Relaxed surfaces of TmIr (Pm-3m)

Miller indices refer to the conventional cell with roughly a = 3.4 Å. A slab's termination, or an adsorbate's site, needn't be the most stable one. Unless it was free, the lattice is the bulk crystal's, which may come from another functional.

A (111) slab (8 Ir and 8 Tm atoms), relaxed in RPBE:
16
Lattice="4.8154 0 0 0 8.3405 0 0 0 23.1635" pbc="T T F"
Ir 0 0.026 8.111
Tm 0 2.761 8.621
Tm 2.408 6.983 8.632
Ir 2.408 1.439 9.532
Ir 0 5.538 9.677
Tm 2.408 4.19 10.574
Tm 0 8.322 10.717
Ir 0 2.817 11.527
Ir 2.408 6.914 11.637
Tm 2.408 1.408 12.447
Tm 0 5.54 12.589
Ir 2.408 4.193 13.487
Ir 0 8.291 13.631
Tm 0 2.748 14.531
Tm 2.408 6.97 14.543
Ir 2.408 1.364 15.053

A (111) slab with CO added as an adsorbate (1 C, 16 Ir, 1 O and 16 Tm atoms), relaxed in RPBE with the first 18 atoms held:
34
Lattice="4.8154 8.3405 0 -4.8154 8.3405 0 0 0 23.1635" pbc="T T F"
Ir 0 0.026 6.861
Ir 0 8.367 6.861
Tm 0 2.761 7.371
Tm -2.408 6.983 7.382
Tm 2.408 6.983 7.382
Tm 0 11.102 7.371
Ir -2.408 9.78 8.282
Ir 2.408 9.78 8.282
Ir 0 5.538 8.427
Ir 0 13.879 8.427
Tm -2.408 4.19 9.324
Tm 2.408 4.19 9.324
Tm 0 8.322 9.467
Tm 0 16.663 9.467
Ir 0 2.817 10.277
Ir 0 11.157 10.277
Ir -2.408 6.914 10.387
Ir 2.408 6.914 10.387
Tm -2.37 9.731 11.308
Tm 2.376 9.763 11.301
Tm 0.017 13.893 11.255
Tm -0.027 5.484 11.357
Ir 2.36 4.149 12.145
Ir -2.393 4.178 12.245
Ir -0.029 8.152 12.281
Ir 4.814 8.339 12.265
Tm 2.501 6.843 13.271
Tm -2.481 6.949 13.33
Tm -0.053 11.364 13.301
Tm 0.026 2.659 13.355
Ir 1.626 9.321 13.949
Ir -0.937 9.061 14.603
C -2.553 9.692 15.121
O -3.588 10.316 15.308

A (111) slab with CO added as an adsorbate (1 C, 16 Ir, 1 O and 16 Tm atoms), relaxed in RPBE with the first 18 atoms held:
34
Lattice="4.8154 8.3405 0 -4.8154 8.3405 0 0 0 23.1635" pbc="T T F"
Ir 0 0.026 6.861
Ir 0 8.367 6.861
Tm 0 2.761 7.371
Tm -2.408 6.983 7.382
Tm 2.408 6.983 7.382
Tm 0 11.102 7.371
Ir -2.408 9.78 8.282
Ir 2.408 9.78 8.282
Ir 0 5.538 8.427
Ir 0 13.879 8.427
Tm -2.408 4.19 9.324
Tm 2.408 4.19 9.324
Tm 0 8.322 9.467
Tm 0 16.663 9.467
Ir 0 2.817 10.277
Ir 0 11.157 10.277
Ir -2.408 6.914 10.387
Ir 2.408 6.914 10.387
Tm 2.407 9.736 11.168
Tm -0.015 5.549 11.324
Tm 0.015 13.89 11.323
Tm -2.408 9.754 11.353
Ir -2.408 4.257 12.191
Ir -2.408 12.507 12.218
Ir 0.036 8.27 12.338
Ir -0.037 16.611 12.337
Tm -0.22 2.757 13.315
Tm 2.41 6.767 13.31
Tm 0.216 11.103 13.315
Tm -2.408 7.016 13.36
Ir 2.399 9.359 13.778
Ir -2.41 10.668 14.105
C -2.41 9.181 15.165
O -2.41 8.031 15.565

A (111) slab (16 Ir and 16 Tm atoms), relaxed in RPBE with the first 18 atoms held:
32
Lattice="4.8154 8.3405 0 -4.8154 8.3405 0 0 0 23.1635" pbc="T T F"
Ir 0 0.026 6.861
Ir 0 8.367 6.861
Tm 0 2.761 7.371
Tm -2.408 6.983 7.382
Tm 2.408 6.983 7.382
Tm 0 11.102 7.371
Ir -2.408 9.78 8.282
Ir 2.408 9.78 8.282
Ir 0 5.538 8.427
Ir 0 13.879 8.427
Tm -2.408 4.19 9.324
Tm 2.408 4.19 9.324
Tm 0 8.322 9.467
Tm 0 16.663 9.467
Ir 0 2.817 10.277
Ir 0 11.157 10.277
Ir -2.408 6.914 10.387
Ir 2.408 6.914 10.387
Tm 0.001 13.907 11.242
Tm 0.001 5.481 11.32
Tm -2.345 9.725 11.359
Tm 2.348 9.726 11.354
Ir -2.359 4.166 12.2
Ir 2.36 4.165 12.2
Ir 0.005 8.085 12.262
Ir 0.002 16.651 12.328
Tm -0.001 2.695 13.228
Tm -2.474 6.854 13.296
Tm 2.479 6.853 13.296
Tm 0.001 11.426 13.278
Ir -1.434 9.291 14.015
Ir 1.45 9.295 14.01
